Relaxed surfaces of CH16Li12 (I-43m)

Miller indices refer to the conventional cell with roughly a = 8.0 Å. A slab's termination, or an adsorbate's site, needn't be the most stable one. Unless it was free, the lattice is the bulk crystal's, which may come from another functional.

A (100) slab (3 C, 48 H and 36 Li atoms), relaxed in r2SCAN:
87
Lattice="8.0704 0 0 0 8.0704 0 0 0 24.2072" pbc="T T F"
H 6.81 1.261 6.933
H 1.261 6.81 6.933
Li 1.261 1.261 7.029
Li 6.809 6.809 7.029
Li 4.958 0.906 7.216
H 3.097 0.952 7.157
H 0.952 3.097 7.157
Li 7.165 3.113 7.216
Li 0.906 4.958 7.216
H 7.119 4.974 7.157
H 4.974 7.119 7.157
Li 3.113 7.165 7.216
H 3.405 3.405 7.433
H 4.666 4.666 7.433
C 4.035 4.035 8.06
H 4.665 3.405 8.692
H 3.405 4.665 8.692
Li 7.066 1.004 8.811
Li 1.004 7.066 8.811
H 1.009 1.009 8.874
H 7.061 7.061 8.874
Li 2.974 0.875 9.137
H 5.105 0.931 9.15
Li 0.875 2.974 9.137
H 7.139 2.966 9.15
H 0.931 5.105 9.15
Li 7.196 5.097 9.137
H 2.966 7.139 9.15
Li 5.097 7.196 9.137
Li 4.922 1.04 11.073
H 3.09 1.051 11.065
H 1.051 3.09 11.065
Li 7.031 3.148 11.073
Li 1.04 4.922 11.073
H 7.02 4.981 11.065
Li 3.148 7.031 11.073
H 4.981 7.02 11.065
Li 3.017 3.017 11.227
H 5.068 3.002 11.167
H 3.002 5.068 11.167
Li 5.054 5.054 11.227
H 0.63 0.63 11.473
H 7.44 7.44 11.473
C 0 0 12.104
H 7.44 0.63 12.734
H 0.63 7.44 12.734
H 3.002 3.002 13.04
Li 5.054 3.017 12.981
Li 3.017 5.054 12.981
H 5.068 5.068 13.04
Li 3.148 1.04 13.134
H 4.981 1.051 13.142
Li 1.04 3.148 13.134
H 7.02 3.09 13.142
Li 7.031 4.922 13.134
H 1.051 4.981 13.142
H 3.09 7.02 13.142
Li 4.922 7.031 13.134
H 2.966 0.931 15.058
Li 5.097 0.875 15.07
H 0.931 2.966 15.058
Li 7.196 2.974 15.07
Li 0.875 5.097 15.07
H 7.139 5.105 15.058
H 5.105 7.139 15.058
Li 2.974 7.196 15.07
H 7.061 1.009 15.334
H 1.009 7.061 15.334
Li 1.004 1.004 15.396
Li 7.066 7.066 15.396
H 3.405 3.405 15.515
H 4.665 4.665 15.515
C 4.035 4.035 16.148
H 4.666 3.405 16.774
H 3.405 4.666 16.774
Li 3.113 0.906 16.991
Li 0.906 3.113 16.991
Li 7.165 4.958 16.991
Li 4.958 7.165 16.991
H 4.974 0.952 17.051
H 7.119 3.097 17.051
H 0.952 4.974 17.051
H 3.097 7.119 17.051
Li 6.809 1.261 17.179
Li 1.261 6.809 17.179
H 1.261 1.261 17.274
H 6.81 6.81 17.274
